Relaxed structures from a DFT study of these cases:
- Br in place of one Ir atom 1.8 Å below the Ir(100) surface
- Br in place of one Ir atom 3.8 Å below the Ir(100) surface

They can include metastable forms, forms that only their symmetry keeps from distorting, and reference structures, such as a clean host or a free molecule. Many lattices were held, and may come from another functional. Learned potentials proposed many of the starting structures, and made any amorphous part.

A slab (1 Br and 47 Ir atoms), relaxed in rev-vdW-DF2 with the first 16 atoms held:
48
Lattice="7.7231 0 0 0 7.7231 0 0 0 23.2" pbc="T T F"
Ir 1.931 0 5.5
Ir 5.792 0 5.5
Ir 0 1.931 5.5
Ir 3.862 1.931 5.5
Ir 1.931 3.862 5.5
Ir 5.792 3.862 5.5
Ir 0 5.792 5.5
Ir 3.862 5.792 5.5
Ir 0 0 7.431
Ir 3.862 0 7.431
Ir 1.931 1.931 7.431
Ir 5.792 1.931 7.431
Ir 0 3.862 7.431
Ir 3.862 3.862 7.431
Ir 1.931 5.792 7.431
Ir 5.792 5.792 7.431
Ir 5.792 7.722 9.347
Ir 3.871 1.933 9.361
Ir 7.713 1.932 9.361
Ir 1.931 3.865 9.359
Ir 5.792 3.863 9.357
Ir 3.865 5.79 9.352
Ir 7.72 5.79 9.352
Ir 1.931 7.714 9.353
Ir 0.009 0.001 11.285
Ir 3.852 0.001 11.285
Ir 1.931 1.93 11.3
Ir 5.792 1.921 11.286
Ir 0.004 3.86 11.294
Ir 3.857 3.86 11.294
Ir 1.931 5.789 11.284
Ir 5.792 5.802 11.291
Ir 1.931 0.034 13.235
Ir 5.792 0.014 13.244
Ir 0.037 1.934 13.245
Ir 3.825 1.934 13.245
Ir 5.792 3.852 13.177
Ir 0.016 5.804 13.194
Ir 3.845 5.804 13.194
Ir 1.93 3.835 13.28
Ir 5.792 1.963 15.039
Ir 3.925 3.891 15.033
Ir 7.659 3.891 15.033
Ir 5.792 5.78 15.033
Ir 1.93 5.722 15.058
Ir 3.908 7.711 15.058
Ir 7.676 7.711 15.058
Br 1.931 7.703 16.755

A slab (1 Br and 47 Ir atoms), relaxed in rev-vdW-DF2 with the first 16 atoms held:
48
Lattice="7.7231 0 0 0 7.7231 0 0 0 23.2" pbc="T T F"
Ir 1.931 0 5.5
Ir 5.792 0 5.5
Ir 0 1.931 5.5
Ir 3.862 1.931 5.5
Ir 1.931 3.862 5.5
Ir 5.792 3.862 5.5
Ir 0 5.792 5.5
Ir 3.862 5.792 5.5
Ir 0 0 7.431
Ir 3.862 0 7.431
Ir 1.931 1.931 7.431
Ir 5.792 1.931 7.431
Ir 0 3.862 7.431
Ir 3.862 3.862 7.431
Ir 1.931 5.792 7.431
Ir 5.792 5.792 7.431
Ir 1.931 0 9.344
Ir 5.792 0 9.348
Ir 5.792 3.862 9.344
Ir 3.863 1.929 9.35
Ir 7.722 1.929 9.35
Ir 1.931 3.861 9.371
Ir 3.863 5.794 9.35
Ir 7.722 5.794 9.35
Ir 0.015 0 11.274
Ir 3.847 0 11.274
Ir 5.792 1.946 11.274
Ir 1.931 1.954 11.311
Ir 0.024 3.862 11.311
Ir 3.838 3.862 11.311
Ir 1.931 5.769 11.311
Ir 5.793 5.777 11.274
Ir 1.931 -0.001 13.172
Ir 5.792 0 13.209
Ir 3.884 1.908 13.184
Ir 7.701 1.908 13.184
Ir 5.793 3.861 13.172
Ir 3.884 5.814 13.185
Ir 7.701 5.814 13.185
Br 1.932 3.86 14.371
Ir 3.913 0 15.05
Ir 7.672 0 15.05
Ir 5.792 1.879 15.05
Ir 5.793 5.844 15.051
Ir 1.93 1.641 15.245
Ir 4.153 3.862 15.246
Ir 7.434 3.862 15.245
Ir 1.931 6.081 15.245

A slab (1 Br and 47 Ir atoms), relaxed in rev-vdW-DF2 with the first 16 atoms held:
48
Lattice="7.7231 0 0 0 7.7231 0 0 0 23.2" pbc="T T F"
Ir 1.931 0 5.5
Ir 5.792 0 5.5
Ir 0 1.931 5.5
Ir 3.862 1.931 5.5
Ir 1.931 3.862 5.5
Ir 5.792 3.862 5.5
Ir 0 5.792 5.5
Ir 3.862 5.792 5.5
Ir 0 0 7.431
Ir 3.862 0 7.431
Ir 1.931 1.931 7.431
Ir 5.792 1.931 7.431
Ir 0 3.862 7.431
Ir 3.862 3.862 7.431
Ir 1.931 5.792 7.431
Ir 5.792 5.792 7.431
Ir 0.002 1.932 9.346
Ir 3.861 1.932 9.339
Ir 3.86 5.791 9.346
Ir 5.794 7.721 9.348
Ir 1.93 0.001 9.359
Ir 1.93 3.863 9.371
Ir 5.791 3.863 9.359
Ir 0.002 5.791 9.356
Ir 3.865 0.007 11.266
Ir 7.719 0.008 11.269
Ir 1.938 1.949 11.297
Ir 5.785 1.927 11.266
Ir 0.017 3.851 11.299
Ir 3.844 3.854 11.296
Ir 1.942 5.776 11.299
Ir 5.784 5.796 11.269
Ir 5.789 0.003 13.217
Ir 0.004 1.927 13.219
Ir 3.842 1.95 13.217
Ir 5.794 3.855 13.209
Ir 0.011 5.781 13.158
Ir 3.865 5.788 13.218
Ir 1.938 7.721 13.209
Ir 1.906 5.689 14.95
Ir 1.868 2 14.988
Ir 0.103 3.887 14.95
Ir 3.793 3.925 14.988
Ir 5.839 5.781 15.037
Ir 0.012 7.676 15.037
Ir 5.856 1.939 15.058
Ir 3.853 7.659 15.058
Br 3.877 1.913 16.819

A slab (1 Br and 47 Ir atoms), relaxed in rev-vdW-DF2 with the first 16 atoms held:
48
Lattice="7.7231 0 0 0 7.7231 0 0 0 23.2" pbc="T T F"
Ir 1.931 0 5.5
Ir 5.792 0 5.5
Ir 0 1.931 5.5
Ir 3.862 1.931 5.5
Ir 1.931 3.862 5.5
Ir 5.792 3.862 5.5
Ir 0 5.792 5.5
Ir 3.862 5.792 5.5
Ir 0 0 7.431
Ir 3.862 0 7.431
Ir 1.931 1.931 7.431
Ir 5.792 1.931 7.431
Ir 0 3.862 7.431
Ir 3.862 3.862 7.431
Ir 1.931 5.792 7.431
Ir 5.792 5.792 7.431
Ir 3.862 1.91 9.332
Ir 1.91 3.862 9.332
Ir 5.812 3.862 9.332
Ir 3.862 5.812 9.332
Ir 1.936 0 9.355
Ir 5.787 0 9.355
Ir 0 1.936 9.355
Ir 0 5.787 9.355
Ir 0 0 11.309
Ir 3.862 0 11.302
Ir 1.886 1.885 11.295
Ir 5.838 1.886 11.295
Ir 0 3.862 11.302
Ir 1.886 5.838 11.295
Ir 5.837 5.837 11.295
Br 3.854 3.855 11.534
Ir 5.798 0 13.275
Ir 0 1.926 13.275
Ir 3.863 1.892 13.312
Ir 1.893 3.862 13.312
Ir 5.831 3.862 13.311
Ir 0 5.797 13.274
Ir 3.863 5.831 13.311
Ir 1.927 7.722 13.275
Ir 0.001 -0.001 15.108
Ir 3.862 0 15.12
Ir 1.921 1.919 15.126
Ir 5.804 1.92 15.127
Ir 0.001 3.861 15.12
Ir 3.863 3.862 15.093
Ir 1.921 5.803 15.127
Ir 5.804 5.802 15.127
